Relaxed crystal structures

SnGeF6 (R-3), relaxed in r2SCAN+rVV10:
{"group": "R-3", "cell": {"a": 7.017, "c": 6.784}, "sites": [["Sn", "3a", 0, 0, 0], ["Ge", "3b", 0, 0, 0.5], ["F", "18f", 0.0718, 0.2314, 0.6603]]}

SnF3 (R-3), relaxed in r2SCAN+rVV10:
{"group": "R-3", "cell": {"a": 7.092, "c": 7.12}, "sites": [["Sn", "3a", 0, 0, 0], ["Sn", "3b", 0, 0, 0.5], ["F", "18f", 0.0617, 0.2413, 0.6738]]}

HfSnCl6 (R-3), relaxed in r2SCAN+rVV10:
{"group": "R-3", "cell": {"a": 6.429, "c": 17.916}, "sites": [["Sn", "3a", 0, 0, 0], ["Hf", "3b", 0, 0, 0.5], ["Cl", "18f", 0.3624, -0.0069, 0.0885]]}

PbHfCl6 (R-3), relaxed in r2SCAN+rVV10:
{"group": "R-3", "cell": {"a": 6.473, "c": 18.05}, "sites": [["Pb", "3a", 0, 0, 0], ["Hf", "3b", 0, 0, 0.5], ["Cl", "18f", 0.3681, -0.0066, 0.0893]]}

InTaF6 (R-3), relaxed in r2SCAN+rVV10:
{"group": "R-3", "cell": {"a": 7.459, "c": 7.711}, "sites": [["In", "3a", 0, 0, 0], ["Ta", "3b", 0, 0, 0.5], ["F", "18f", 0.0527, 0.2283, 0.6457]]}

ZrSnF6 (R-3), relaxed in r2SCAN+rVV10:
{"group": "R-3", "cell": {"a": 5.29, "c": 16.353}, "sites": [["Sn", "3a", 0, 0, 0], ["Zr", "3b", 0, 0, 0.5], ["F", "18f", 0.3355, -0.0253, 0.0933]]}

HfGeCl6 (R-3), relaxed in r2SCAN+rVV10:
{"group": "R-3", "cell": {"a": 6.287, "c": 17.407}, "sites": [["Ge", "3a", 0, 0, 0], ["Hf", "3b", 0, 0, 0.5], ["Cl", "18f", 0.345, -0.0078, 0.0862]]}

YSbCl6 (R-3), relaxed in r2SCAN+rVV10:
{"group": "R-3", "cell": {"a": 6.453, "c": 18.066}, "sites": [["Sb", "3a", 0, 0, 0], ["Y", "3b", 0, 0, 0.5], ["Cl", "18f", 0.3435, 0.0085, 0.0834]]}

SnGeF6 (R-3), relaxed in r2SCAN+rVV10:
{"group": "R-3", "cell": {"a": 5.154, "c": 14.561}, "sites": [["Sn", "3a", 0, 0, 0], ["Ge", "3b", 0, 0, 0.5], ["F", "18f", 0.3702, -0.0311, 0.0947]]}

LuBiCl6 (R-3), relaxed in r2SCAN+rVV10:
{"group": "R-3", "cell": {"a": 6.454, "c": 18.051}, "sites": [["Bi", "3a", 0, 0, 0], ["Lu", "3b", 0, 0, 0.5], ["Cl", "18f", 0.3504, 0.0051, 0.0852]]}

SnF3 (C2/c), relaxed in r2SCAN+rVV10:
{"group": "C2/c", "cell": {"a": 9.885, "b": 4.953, "c": 9.831, "beta": 102.84}, "sites": [["Sn", "4c", 0.25, 0.25, 0], ["Sn", "4e", 0, 0.2294, 0.25], ["F", "8f", 0.0806, 0.4188, 0.8799], ["F", "8f", 0.1399, 0.0741, 0.5037], ["F", "8f", 0.1922, 0.3808, 0.1693]]}

SnF3 (P42/mcm), relaxed in r2SCAN+rVV10:
{"group": "P4_2/mcm", "cell": {"a": 5.086, "c": 8.975}, "sites": [["Sn", "2a", 0, 0, 0], ["Sn", "2d", 0.5, 0.5, 0.25], ["F", "4j", 0.2768, 0.2768, 0.5], ["F", "8o", 0.1995, 0.1995, 0.151]]}

PbHfCl6 (C2/c), relaxed in r2SCAN+rVV10:
{"group": "C2/c", "cell": {"a": 11.65, "b": 6.643, "c": 11.795, "beta": 108.12}, "sites": [["Hf", "4c", 0.25, 0.25, 0], ["Pb", "4e", 0, 0.2362, 0.25], ["Cl", "8f", 0.0578, 0.4124, 0.8972], ["Cl", "8f", 0.1412, 0.0673, 0.487], ["Cl", "8f", 0.2224, 0.3189, 0.195]]}

PbHfCl6 (C2), relaxed in r2SCAN+rVV10:
{"group": "C2", "cell": {"a": 6.851, "b": 12.191, "c": 6.204, "beta": 112.53}, "sites": [["Hf", "2a", 0, 0, 0], ["Pb", "2a", 0, 0.6721, 0], ["Cl", "4c", 0.2282, 0.8597, 0.2575], ["Cl", "4c", 0.2192, -0.002, 0.7676], ["Cl", "4c", 0.2251, 0.1449, 0.2527]]}

PbHfCl6 (P42/m), relaxed in r2SCAN+rVV10:
{"group": "P4_2/m", "cell": {"a": 6.528, "c": 10.524}, "sites": [["Pb", "2e", 0, 0, 0.25], ["Hf", "2c", 0, 0.5, 0], ["Cl", "4j", 0.2048, 0.182, 0], ["Cl", "8k", 0.2235, 0.6461, 0.1625]]}
